Relaxed crystal structures

Na3Ag3As2 (R-3m), relaxed in PBE:
{"group": "R-3m", "cell": {"a": 5.705, "c": 20.364}, "sites": [["Na", "3a", 0, 0, 0], ["Na", "6c", 0, 0, 0.4093], ["Ag", "9d", 0.5, 0, 0.5], ["As", "6c", 0, 0, 0.2642]]}

K3Ag3Sb2 (R-3m), relaxed in r2SCAN:
{"group": "R-3m", "cell": {"a": 6.147, "c": 22.781}, "sites": [["K", "3a", 0, 0, 0], ["K", "6c", 0, 0, 0.4129], ["Ag", "9d", 0.5, 0, 0.5], ["Sb", "6c", 0, 0, 0.2573]]}

Cs3Ag3Sb2 (R-3m), relaxed in PBE:
{"group": "R-3m", "cell": {"a": 6.809, "c": 23.354}, "sites": [["Cs", "3a", 0, 0, 0], ["Cs", "6c", 0, 0, 0.4129], ["Ag", "9d", 0.5, 0, 0.5], ["Sb", "6c", 0, 0, 0.2476]]}

Na3Ag3Sb2 (R-3m), relaxed in PBE:
{"group": "R-3m", "cell": {"a": 5.778, "c": 21.958}, "sites": [["Na", "3a", 0, 0, 0], ["Na", "6c", 0, 0, 0.4147], ["Ag", "9d", 0.5, 0, 0.5], ["Sb", "6c", 0, 0, 0.2668]]}

Na3Ag3Sb2 (P-3m1), relaxed in PBE:
{"group": "P-3m1", "cell": {"a": 6.022, "c": 8.033}, "sites": [["Na", "1a", 0, 0, 0], ["Na", "2d", "1/3", "2/3", 0.6581], ["Ag", "3e", 0.5, 0, 0], ["Sb", "2d", "1/3", "2/3", 0.2622]]}

Li3Cu3P2 (R3m), relaxed in PBE:
{"group": "R3m", "cell": {"a": 4.082, "c": 20.057}, "sites": [["P", "3a", 0, 0, 0], ["Cu", "3a", 0, 0, 0.1234], ["Li", "3a", 0, 0, 0.249], ["Li", "3a", 0, 0, 0.3747], ["P", "3a", 0, 0, 0.5011], ["Cu", "3a", 0, 0, 0.6242], ["Li", "3a", 0, 0, 0.7472], ["Cu", "3a", 0, 0, 0.8705]]}

Na3Cu3As2 (R-3m), relaxed in r2SCAN:
{"group": "R-3m", "cell": {"a": 5.209, "c": 19.727}, "sites": [["Na", "3a", 0, 0, 0], ["Na", "6c", 0, 0, 0.4105], ["Cu", "9d", 0.5, 0, 0.5], ["As", "6c", 0, 0, 0.2581]]}

K3Ag3N2 (R-3m), relaxed in r2SCAN:
{"group": "R-3m", "cell": {"a": 5.849, "c": 17.409}, "sites": [["K", "3a", 0, 0, 0], ["K", "6c", 0, 0, 0.3946], ["Ag", "9d", 0.5, 0, 0.5], ["N", "6c", 0, 0, 0.2412]]}
